Relaxed crystal structures

Mg2Pd (I4/mcm), relaxed in r2SCAN:
{"group": "I4/mcm", "cell": {"a": 6.319, "c": 5.673}, "sites": [["Mg", "8h", 0.1774, 0.6774, 0], ["Pd", "4a", 0, 0, 0.25]]}

HfSb2 (I4/mcm), relaxed in r2SCAN:
{"group": "I4/mcm", "cell": {"a": 6.803, "c": 6.2}, "sites": [["Sb", "8h", 0.1476, 0.6476, 0], ["Hf", "4a", 0, 0, 0.25]]}

Na2Pt (I4/mcm), relaxed in r2SCAN:
{"group": "I4/mcm", "cell": {"a": 7.165, "c": 5.357}, "sites": [["Na", "8h", 0.1779, 0.6779, 0], ["Pt", "4a", 0, 0, 0.25]]}

PdCd2 (P4/mmm), relaxed in r2SCAN:
{"group": "P4/mmm", "cell": {"a": 4.651, "c": 2.988}, "sites": [["Pd", "1a", 0, 0, 0], ["Cd", "2e", 0, 0.5, 0.5]]}

Li2Pd (I4/mcm), relaxed in r2SCAN:
{"group": "I4/mcm", "cell": {"a": 6.054, "c": 5.383}, "sites": [["Li", "8h", 0.1775, 0.6775, 0], ["Pd", "4a", 0, 0, 0.25]]}
